Relaxed surfaces of YbHgP2Sn2 (P-3m1)

Miller indices refer to the conventional cell with roughly a = 4.0 Å, c = 10.7 Å. A slab's termination, or an adsorbate's site, needn't be the most stable one. Unless it was free, the lattice is the bulk crystal's, which may come from another functional.

A (13-42) slab (12 Hg, 24 P, 24 Sn and 12 Yb atoms), relaxed in r2SCAN+rVV10 with the first 27 atoms held:
72
Lattice="12.6535 0 0 5.1396 12.2287 0 0 0 27.2369" pbc="T T F"
P 9.672 9.182 11.479
P 10 2.257 11.758
Sn 12.12 8.095 11.853
Yb 12.653 1.296 12.089
Hg 15.223 7.41 12.089
Sn 5.673 6.725 12.325
P 2.654 0.335 12.42
P 8.121 5.638 12.699
Sn 10.242 11.476 12.794
Yb 10.775 4.677 13.03
Hg 13.345 10.791 13.03
Sn 16.448 10.106 13.266
P 13.429 3.716 13.361
P 6.243 9.019 13.64
Sn 3.224 2.629 13.735
Hg 6.327 1.944 13.971
Yb 8.897 8.058 13.971
Sn 9.43 1.259 14.207
P 11.55 7.097 14.302
P 11.878 0.171 14.581
Sn 13.999 6.01 14.676
Hg 4.448 5.325 14.912
Yb 7.018 11.439 14.912
Sn 7.551 4.64 15.148
P 9.672 10.478 15.243
P 10 3.553 15.522
Sn 12.12 9.391 15.617
Sn 7.752 1.99 7.715
P 10.131 1.045 7.965
Yb 12.664 0.123 8.519
Sn 5.856 5.498 8.475
P 7.7 11.317 8.661
P 8.179 4.36 8.913
Sn 9.889 9.937 8.902
Sn 4.42 9.208 8.964
Yb 10.79 3.385 9.363
Hg 6.371 0.056 9.484
P 13.422 2.466 9.62
Hg 14.07 9.063 9.573
Sn 3.085 1.267 9.933
P 6.265 7.642 9.948
Yb 8.958 6.736 10.233
Sn 9.43 0.072 10.254
Hg 4.512 3.97 10.556
P 11.592 5.839 10.558
Sn 13.926 4.682 10.896
P 17.011 11.047 10.877
Yb 7.056 10.144 11.124
Sn 7.573 3.352 11.282
Yb 12.621 2.589 15.875
P 2.675 1.691 16.121
Sn 5.758 8.047 16.114
P 8.088 6.895 16.447
Hg 15.109 8.716 16.544
Sn 5.118 0.438 16.758
Yb 10.711 6 16.767
P 13.391 5.08 17.046
Sn 16.578 11.47 17.076
P 6.247 10.27 17.383
Hg 8.182 0.458 17.598
Hg 5.735 3.597 17.559
Yb 8.881 9.355 17.644
Sn 2.61 3.547 18.032
P 11.513 8.418 18.01
Sn 9.806 2.823 18.114
P 11.981 1.423 18.341
Yb 1.874 0.385 18.483
Hg 4.357 6.461 18.562
Sn 13.724 7.15 18.662
P 9.544 11.691 19.04
Sn 11.927 10.728 19.313
Hg 15.705 9.781 19.787

A (13-42) slab (18 Hg, 36 P, 36 Sn and 18 Yb atoms), relaxed in r2SCAN+rVV10 with the first 27 atoms held:
108
Lattice="12.6535 0 0 5.1396 12.2287 0 0 0 32.8827" pbc="T T F"
P 11.55 7.097 14.302
P 11.878 0.171 14.581
Sn 13.999 6.01 14.676
Hg 4.448 5.325 14.912
Yb 7.018 11.439 14.912
Sn 7.551 4.64 15.148
P 9.672 10.478 15.243
P 10 3.553 15.522
Sn 12.12 9.391 15.617
Yb 12.653 2.592 15.853
Hg 15.223 8.706 15.853
Sn 5.673 8.021 16.089
P 2.654 1.631 16.184
P 8.121 6.934 16.463
Sn 5.102 0.543 16.558
Yb 10.775 5.973 16.794
Hg 13.345 12.087 16.794
Sn 16.448 11.402 17.03
P 13.429 5.012 17.125
P 6.243 10.315 17.404
Sn 3.224 3.925 17.499
Hg 6.327 3.24 17.735
Yb 8.897 9.354 17.735
Sn 9.43 2.555 17.971
P 11.55 8.393 18.066
P 11.878 1.467 18.345
Sn 13.999 7.306 18.44
Sn 7.674 1.989 7.731
P 10.044 0.986 7.991
Yb 12.591 0.067 8.529
Sn 5.835 5.528 8.454
P 7.654 11.323 8.676
P 8.132 4.356 8.925
Hg 13.316 9.388 9.049
Sn 9.939 10.122 8.967
Sn 4.117 9.007 9.203
Yb 10.718 3.322 9.376
P 13.366 2.452 9.633
Hg 6.287 0.312 9.693
Sn 3.043 1.259 9.93
P 6.282 7.654 9.925
Sn 9.379 0.041 10.288
Yb 8.91 6.713 10.26
Hg 4.491 3.954 10.503
P 11.514 5.767 10.531
Sn 13.876 4.684 10.874
P 16.985 11.028 10.892
Yb 7.016 10.116 11.112
Sn 7.518 3.29 11.251
Hg 15.258 7.576 11.333
P 9.679 9.153 11.49
P 9.938 2.221 11.807
Sn 12.087 7.973 11.803
Yb 12.641 1.292 12.096
Sn 5.654 6.698 12.288
P 2.639 0.311 12.436
P 8.055 5.615 12.725
Sn 10.211 11.434 12.689
Hg 13.325 10.739 12.867
Yb 10.753 4.681 13.02
Sn 16.454 10.099 13.291
P 13.429 3.728 13.373
Sn 3.186 2.597 13.706
P 6.212 8.984 13.667
Hg 6.311 1.927 13.842
Yb 8.88 8.053 13.97
Sn 9.436 1.253 14.216
Yb 1.892 0.512 18.681
Hg 4.462 6.619 18.826
Sn 7.592 5.967 18.932
P 9.7 11.813 18.986
P 10.004 4.839 19.258
Sn 12.11 10.685 19.366
Yb 12.676 3.888 19.63
Hg 15.233 10.047 19.801
P 2.712 2.951 19.928
Sn 5.7 9.355 19.935
P 8.132 8.25 20.198
Sn 5.108 1.861 20.369
Yb 10.787 7.266 20.543
Sn 11.333 0.579 20.839
P 13.498 6.35 20.859
P 6.223 11.627 21.153
Hg 8.136 0.962 21.287
Sn 3.248 5.258 21.414
Yb 8.882 10.659 21.533
Sn 9.537 3.87 21.76
P 11.562 9.741 21.756
P 11.899 2.789 22.113
Hg 6.242 4.553 22.24
Yb 1.843 1.836 22.393
Sn 14.039 8.533 22.397
P 4.467 0.884 22.72
Sn 7.698 7.3 22.709
P 10.04 6.103 22.998
Hg 4.465 8.271 23.027
Yb 12.687 5.232 23.282
Sn 11.766 11.77 23.452
P 2.616 4.193 23.734
Sn 5.965 10.689 23.691
Hg 15.213 11.616 23.716
P 8.236 9.458 23.972
Yb 10.81 8.476 24.124
Sn 4.872 2.955 24.294
Hg 8.48 2.379 24.571
P 13.358 7.56 24.677
Sn 3.078 6.547 24.953
Hg 7.284 5.337 25.419

A (12-32) slab (9 Hg, 18 P, 18 Sn and 9 Yb atoms), relaxed in r2SCAN+rVV10 with the first 18 atoms held:
54
Lattice="10.532 0 0 3.0091 10.9254 0 0 0 25.5724" pbc="T T F"
Sn 12.037 8.331 11.416
Yb 3.009 0.622 11.521
P 5.266 2.348 11.544
Hg 9.78 6.084 11.521
P 3.761 9.82 11.498
Sn 7.523 3.837 11.625
Sn 8.275 8.642 12.682
Yb 9.78 0.932 12.786
P 1.505 2.659 12.809
Hg 6.018 6.395 12.786
P 10.532 10.131 12.763
Sn 3.761 4.148 12.891
Sn 4.514 8.953 13.947
P 6.771 10.442 14.029
Yb 6.018 1.243 14.052
P 8.275 2.97 14.075
Hg 2.257 6.706 14.052
Sn 10.532 4.459 14.156
Hg 11.166 4.776 7.325
Sn 2.386 7.737 7.42
P 4.585 9.067 7.662
P 5.943 1.538 7.799
Sn 8.311 2.563 7.77
Yb 6.792 10.729 7.892
Sn 8.941 8.257 8.347
Hg 8.334 5.383 8.626
Yb 0.03 0.013 9.026
P 2.239 1.734 9.041
P 11.324 9.161 9.029
Sn 4.451 3.145 9.114
Hg 3.125 5.844 9.531
Sn 5.226 8.103 9.97
Yb 6.801 0.35 10.206
P 9.049 2.072 10.324
P 7.579 9.469 10.291
Sn 11.341 3.47 10.36
Sn 11.228 9.32 15.212
P 2.988 10.718 15.248
P 4.458 3.321 15.281
Yb 2.227 1.514 15.366
Sn 6.81 4.688 15.602
Hg 8.911 6.946 16.041
P 6.788 0.131 16.531
Yb 8.997 1.852 16.547
P 11.244 3.629 16.544
Sn 7.585 9.646 16.459
Hg 3.702 7.407 16.946
Sn 3.096 4.533 17.226
Yb 5.245 2.062 17.68
P 3.084 0.326 17.773
Sn 3.726 10.228 17.802
P 7.452 3.723 17.911
Sn 9.65 5.053 18.152
Hg 11.402 8.014 18.247

A (12-33) slab (18 Hg, 36 P, 36 Sn and 18 Yb atoms), relaxed in r2SCAN+rVV10 with the first 38 atoms held:
108
Lattice="11.3322 0 0 1.3983 21.0175 0 0 0 26.2439" pbc="T T F"
Hg 6.365 0.33 11.288
Hg 7.064 10.839 11.288
Sn 4.299 2.73 11.643
Sn 4.998 13.239 11.643
P 2.963 5.08 11.729
P 3.662 15.589 11.729
Yb 1.398 7.446 11.899
Yb 2.097 17.955 11.899
P 11.166 9.812 12.07
P 11.865 20.321 12.07
Sn 9.131 1.654 12.155
Sn 9.83 12.163 12.155
Hg 7.064 4.054 12.511
Hg 7.764 14.562 12.511
Sn 4.998 6.453 12.866
Sn 5.697 16.962 12.866
P 3.662 8.804 12.952
P 4.362 19.312 12.952
Yb 1.398 0.661 13.122
Yb 2.097 11.17 13.122
P 11.166 3.027 13.292
P 11.865 13.536 13.292
Sn 9.83 5.378 13.378
Sn 10.529 15.886 13.378
Hg 7.764 7.777 13.733
Hg 8.463 18.286 13.733
Sn 5.697 10.176 14.089
Sn 6.396 20.685 14.089
P 3.662 2.018 14.174
P 4.362 12.527 14.174
Yb 2.097 4.384 14.345
Yb 2.797 14.893 14.345
P 0.533 6.75 14.515
P 1.232 17.259 14.515
Sn 10.529 9.101 14.6
Sn 11.228 19.61 14.6
Hg 7.764 0.991 14.956
Hg 8.463 11.5 14.956
Hg 6.838 19.426 7.759
Sn 2.219 2.049 7.897
Sn 3.035 12.618 7.904
Hg 5.099 1.988 8.052
P 1.55 4.521 8.074
P 2.221 15.013 8.076
Yb 11.404 6.86 8.392
P 9.783 9.145 8.41
Yb 12.072 17.317 8.405
P 10.471 19.618 8.408
Hg 5.854 13.446 8.533
Sn 8.452 11.346 8.657
Sn 7.776 0.791 8.775
Sn 9.096 4.673 8.924
Sn 3.471 5.791 9.194
Sn 9.5 15.287 9.195
Sn 4.183 16.321 9.158
P 2.3 8.158 9.298
P 2.982 18.661 9.296
Hg 6.283 4.597 9.532
Yb 11.989 10.484 9.499
Yb 1.396 20.949 9.479
P 9.769 2.294 9.663
P 10.372 12.85 9.715
Hg 7.167 17.112 9.963
Sn 4.233 9.522 10.422
Sn 4.949 19.997 10.434
P 2.292 1.37 10.505
P 2.979 11.881 10.508
Yb 1.401 14.212 10.632
Yb 0.737 3.718 10.65
Sn 9.154 8.446 10.825
Sn 9.829 18.936 10.836
P 10.408 6.023 10.874
P 11.112 16.55 10.916
P 4.416 5.79 15.328
Sn 5.698 3.403 15.408
Sn 6.373 13.893 15.419
P 5.119 16.317 15.37
Yb 2.794 8.127 15.612
Yb 3.458 18.622 15.594
P 1.216 10.458 15.736
P 1.903 20.969 15.739
Sn 10.579 2.342 15.81
Sn 11.294 12.817 15.822
Hg 8.36 5.228 16.281
P 5.156 9.49 16.529
P 5.759 20.045 16.581
Yb 3.538 11.855 16.745
Hg 9.244 17.742 16.712
Yb 2.799 1.39 16.765
P 1.213 3.678 16.948
P 1.895 14.181 16.946
Sn 6.027 7.052 17.049
Sn 12.056 16.548 17.05
Sn 11.344 6.019 17.086
Sn 6.431 17.666 17.32
Sn 6.353 0.531 17.469
Sn 7.075 10.994 17.587
Hg 9.673 8.893 17.711
P 5.056 2.721 17.836
Yb 3.455 5.022 17.838
P 5.744 13.195 17.834
Yb 4.124 15.479 17.852
P 1.974 7.326 18.168
P 2.645 17.818 18.17
Hg 10.428 20.352 18.192
Sn 1.16 9.721 18.34
Sn 1.976 20.29 18.347
Hg 8.689 2.913 18.485

A (13-41) slab (12 Hg, 24 P, 24 Sn and 12 Yb atoms), relaxed in r2SCAN+rVV10 with the first 30 atoms held:
72
Lattice="11.3322 0 0 4.8941 13.4925 0 0 0 28.1351" pbc="T T F"
Hg 7.064 2.722 11.945
P 12.564 7.187 11.936
P 6.459 11.75 11.953
Yb 2.097 4.524 12.421
Sn 13.326 13.37 12.381
Sn 7.095 9.171 12.46
P 2.963 1.861 12.906
Hg 8.463 6.326 12.897
P 13.962 10.79 12.888
Sn 9.83 3.481 13.334
Yb 3.496 8.127 13.373
Sn 8.494 12.774 13.412
P 10.466 0.901 13.841
Hg 9.861 9.929 13.849
P 4.362 5.465 13.858
Sn 11.228 7.084 14.286
Yb 4.894 11.731 14.325
Sn 4.998 2.885 14.365
Hg 6.365 0.04 14.801
P 11.865 4.505 14.793
P 5.76 9.068 14.81
Sn 12.627 10.688 15.238
Yb 1.398 1.842 15.278
Sn 6.396 6.488 15.317
P 13.263 8.108 15.745
Hg 7.764 3.643 15.754
P 7.158 12.671 15.762
Sn 9.131 0.798 16.191
Yb 2.797 5.445 16.23
Sn 7.795 10.092 16.269
Sn 11.505 8.67 7.503
P 11.954 6.241 8.149
Sn 12.672 12.387 8.598
Yb 1.444 3.667 8.801
P 2.258 1.043 9.111
P 13.3 9.86 9.087
Sn 7.4 11.978 9.462
Sn 9.074 2.486 9.643
Hg 9.394 9.211 9.556
Yb 2.776 7.212 9.664
P 3.671 4.569 10.066
P 14.575 13.455 10.086
Hg 10.238 12.351 10.206
Sn 10.588 6.212 10.366
Sn 4.199 2.024 10.51
Yb 4.213 10.784 10.533
P 11.071 3.576 11.011
P 5.099 8.157 11.015
Yb 0.681 0.908 11.415
Sn 12.01 9.797 11.388
Sn 5.605 5.622 11.476
P 3.704 2.791 16.679
P 14.604 11.737 16.663
Sn 10.674 4.414 17.23
Yb 4.157 9.111 17.166
Sn 4.212 0.192 17.353
P 11.071 1.821 17.621
P 5.132 6.46 17.611
Hg 9.513 7.538 17.684
Yb 5.578 12.678 18.025
Sn 12.393 7.888 18.274
Hg 10.294 10.677 18.294
Hg 6.987 2.076 18.356
P 6.426 10.047 18.538
P 12.684 5.332 18.625
Sn 4.832 4.139 18.739
Yb 1.955 2.68 18.906
Hg 12.388 12.669 18.976
Sn 6.995 7.521 19.167
P 2.84 0.147 19.56
Hg 8.487 4.532 19.695
Sn 8.113 11.201 20.229

A (13-41) slab (18 Hg, 36 P, 36 Sn and 18 Yb atoms), relaxed in r2SCAN+rVV10 with the first 30 atoms held:
108
Lattice="11.3322 0 0 4.8941 13.4925 0 0 0 33.8488" pbc="T T F"
Hg 6.365 0.04 14.801
P 11.865 4.505 14.793
P 5.76 9.068 14.81
Sn 12.627 10.688 15.238
Yb 1.398 1.842 15.278
Sn 6.396 6.488 15.317
P 13.263 8.108 15.745
Hg 7.764 3.643 15.754
P 7.158 12.671 15.762
Sn 9.131 0.798 16.191
Yb 2.797 5.445 16.23
Sn 7.795 10.092 16.269
P 3.662 2.782 16.715
Hg 9.162 7.247 16.706
P 14.661 11.711 16.697
Sn 10.529 4.402 17.143
Sn 4.299 0.202 17.222
Yb 4.195 9.048 17.182
P 11.166 1.822 17.65
P 5.061 6.385 17.667
Hg 10.56 10.85 17.658
Sn 11.928 8.005 18.095
Yb 5.593 12.652 18.134
Sn 5.697 3.806 18.174
Hg 7.064 0.961 18.611
P 12.564 5.425 18.602
P 6.459 9.989 18.619
Sn 13.326 11.608 19.047
Yb 2.097 2.762 19.087
Sn 7.095 7.409 19.126
Sn 11.321 8.717 7.595
P 11.801 6.272 8.188
Sn 12.6 12.444 8.699
Yb 1.348 3.692 8.789
P 2.207 1.073 9.102
P 13.196 9.892 9.097
Sn 9.408 2.442 9.329
Sn 7.692 12.09 9.627
Yb 13.958 7.243 9.683
Hg 9.212 9.184 9.665
P 3.581 4.63 10.039
P 14.642 13.43 10.048
Sn 10.505 6.183 10.424
Sn 4.125 2.085 10.472
Yb 4.136 10.782 10.546
Hg 10.402 12.556 10.595
P 4.994 8.149 10.959
Hg 7.136 2.727 11.141
P 11.073 3.579 11.055
Yb 0.664 0.923 11.437
Sn 5.566 5.613 11.405
Sn 11.943 9.852 11.406
P 12.45 7.199 12.004
P 6.397 11.765 11.96
Sn 6.982 9.164 12.317
Sn 13.242 13.38 12.254
Yb 2.086 4.533 12.424
Hg 8.37 6.333 12.759
P 2.953 1.862 12.907
P 13.925 10.839 12.907
Sn 8.462 12.77 13.266
Sn 9.817 3.455 13.37
Yb 3.493 8.135 13.353
Hg 9.784 9.896 13.734
P 10.426 0.914 13.876
P 4.382 5.465 13.854
Sn 4.965 2.888 14.329
Sn 11.226 7.072 14.327
Yb 4.891 11.755 14.333
P 2.998 0.1 19.539
P 13.938 9.04 19.532
Hg 8.493 4.582 19.703
Yb 3.508 6.366 20.04
Sn 9.837 1.723 20.141
Sn 8.491 11.047 20.052
P 4.398 3.667 20.521
P 15.347 12.639 20.483
Hg 9.906 8.172 20.658
Yb 4.879 9.97 20.986
Sn 11.317 5.338 21.05
Sn 5.061 1.134 21.162
P 5.835 7.305 21.432
P 11.9 2.743 21.454
Yb 1.408 0.086 21.972
Sn 12.726 8.903 21.981
Sn 6.363 4.675 22.07
Hg 11.059 11.746 22.213
P 13.313 6.368 22.395
P 7.216 10.904 22.362
Hg 7.838 1.914 22.796
Yb 2.818 3.732 22.875
Sn 14.146 12.451 22.925
Sn 7.785 8.311 23.032
P 3.658 1.081 23.365
P 14.688 9.889 23.368
Sn 10.542 2.405 23.743
Yb 4.3 7.279 23.749
Hg 9.012 5.272 23.989
Sn 8.812 12.061 24.155
P 5.046 4.628 24.348
P 16.076 13.451 24.303
Yb 5.583 10.83 24.628
Sn 5.679 2.069 24.744
Hg 10.705 9.113 24.675
Hg 11.645 6.128 25.165
P 6.46 8.257 25.251
Hg 12.053 12.072 25.496
Sn 6.855 5.817 25.918

A (02-21) slab (7 Hg, 14 P, 14 Sn and 7 Yb atoms), relaxed in r2SCAN+rVV10 with the first 17 atoms held:
42
Lattice="3.9807 0 0 -1.9904 21.4982 0 0 0 28.9919" pbc="T T F"
P 0 2.387 11.959
Sn 1.99 19.178 12.724
Yb 0 11.578 12.795
Sn 1.99 3.979 12.865
Hg 0 6.342 13.645
P 0 20.77 13.63
P 1.99 13.412 13.661
Sn 1.99 8.705 14.426
Yb 0 1.106 14.496
Sn 0 15.005 14.566
P 0 10.297 15.331
Hg 1.99 17.368 15.347
P 1.99 2.94 15.362
Sn 0 19.73 16.127
Yb 1.99 12.131 16.197
Sn 0 4.532 16.268
P 1.99 21.323 17.033
Sn 1.99 7.554 7.639
Hg 1.99 16.12 8.32
P 0 8.987 8.618
Sn 0 18.973 9.114
Yb 1.99 10.908 9.485
Hg 1.99 5.761 10.104
P 0 12.746 10.216
P 1.99 20.249 10.298
Sn 0 8.129 11.124
Sn 1.99 14.277 11.095
Yb 1.99 0.593 11.198
Hg 0 16.884 11.242
P 1.99 9.68 11.978
P 0 14.036 17.008
Hg 1.99 6.882 17.636
Yb 1.99 1.628 17.795
Sn 0 9.449 17.899
Sn 1.99 15.587 17.863
P 0 3.48 18.7
P 1.99 10.987 18.774
Hg 0 17.96 18.877
Yb 0 12.825 19.501
Sn 1.99 4.845 19.761
P 1.99 14.742 20.372
Sn 0 16.18 21.345

A (02-21) slab (10 Hg, 20 P, 20 Sn and 10 Yb atoms), relaxed in r2SCAN+rVV10 with the first 19 atoms held:
60
Lattice="3.9807 0 0 -1.9904 21.4982 0 0 0 34.0961" pbc="T T F"
Yb 0 1.106 14.496
Sn 0 15.005 14.566
P 0 10.297 15.331
Hg 1.99 17.368 15.347
P 1.99 2.94 15.362
Sn 0 19.73 16.127
Yb 1.99 12.131 16.197
Sn 0 4.532 16.268
Hg 1.99 6.895 17.048
P 1.99 21.323 17.033
P 0 13.965 17.064
Sn 0 9.258 17.828
Yb 1.99 1.658 17.899
Sn 1.99 15.557 17.969
P 1.99 10.85 18.734
Hg 0 17.92 18.749
P 0 3.493 18.765
Sn 1.99 20.283 19.53
Yb 0 12.684 19.6
Sn 1.99 7.476 7.725
Hg 1.99 15.951 8.277
P 0 8.945 8.666
Sn 0 18.765 9.18
Yb 1.99 10.855 9.516
Hg 1.99 5.719 10.174
P 0 12.715 10.223
P 1.99 20.143 10.257
Sn 1.99 14.245 11.096
Yb 1.99 0.439 11.185
Sn 0 8.134 11.184
Hg 0 16.793 11.4
P 0 2.282 11.894
P 1.99 9.681 12.036
Sn 1.99 3.811 12.685
Sn 1.99 19.128 12.7
Yb 0 11.594 12.81
Hg 0 6.197 13.634
P 1.99 13.41 13.687
P 0 20.686 13.663
Sn 1.99 8.695 14.53
Sn 1.99 5.099 19.56
P 1.99 0.377 20.424
P 1.99 14.592 20.421
Hg 0 7.61 20.463
Yb 0 2.201 21.289
Sn 1.99 9.999 21.42
Sn 0 16.166 21.365
P 1.99 4.125 22.053
P 0 11.529 22.212
Hg 1.99 18.56 22.529
Sn 0 5.675 22.905
Yb 1.99 13.382 22.912
Sn 0 21.069 23.019
P 0 15.195 23.827
P 0 1.11 23.877
Hg 1.99 8.093 23.917
Yb 1.99 2.97 24.575
Sn 1.99 16.653 24.772
P 0 4.876 25.427
Sn 1.99 6.346 26.365

A (12-33) slab (9 Hg, 18 P, 18 Sn and 9 Yb atoms), relaxed in r2SCAN+rVV10 with the first 20 atoms held:
54
Lattice="10.532 0 0 -0.7523 11.3072 0 0 0 25.8884" pbc="T T F"
Hg 2.257 7.23 10.932
Sn 0 5.009 11.288
P 8.275 3.52 11.374
Yb 6.018 1.802 11.544
P 3.761 0.083 11.714
Sn 0.752 9.902 11.8
Hg 9.027 7.681 12.155
Sn 6.771 5.459 12.511
P 4.514 3.971 12.596
Yb 2.257 2.252 12.766
P 0 0.534 12.937
Sn 7.523 10.352 13.022
Hg 5.266 8.131 13.378
Sn 3.009 5.91 13.733
P 0.752 4.421 13.819
Yb 9.027 2.703 13.989
P 6.771 0.984 14.159
Sn 3.761 10.803 14.245
Hg 1.505 8.582 14.6
Sn 9.78 6.36 14.956
Sn 0.744 3.041 7.55
P 8.929 2.098 7.723
Yb 6.712 0.479 8.052
Hg -0.195 5.821 8.14
P 3.79 10.013 8.075
Sn 1.66 8.569 8.308
Sn 7.501 3.976 8.805
Sn 8.196 9.431 8.779
P 5.238 2.619 8.943
Yb 3.047 0.85 9.137
P 0.04 10.402 9.345
Hg 6.768 6.966 9.721
P 1.485 3.082 10.15
Sn 3.789 4.492 10.054
Yb 9.795 1.353 10.278
Sn 4.52 9.445 10.485
P 6.823 10.896 10.549
P 7.472 4.944 15.013
Yb 5.267 3.149 15.231
P 3.038 1.455 15.381
Sn 0.773 0.045 15.464
Hg 8.458 8.977 16.02
P 3.675 5.363 16.213
Yb 1.439 3.649 16.408
Hg 5.47 8.913 16.387
P 9.787 1.858 16.606
Sn 7.489 0.553 16.724
Sn 6.032 6.143 16.97
Sn 2.056 7.262 17.144
P -0.055 5.826 17.418
Yb 8.353 4.006 17.501
P 6.097 2.434 17.823
Hg 3.192 10.095 17.815
Sn 3.668 1.636 18.009
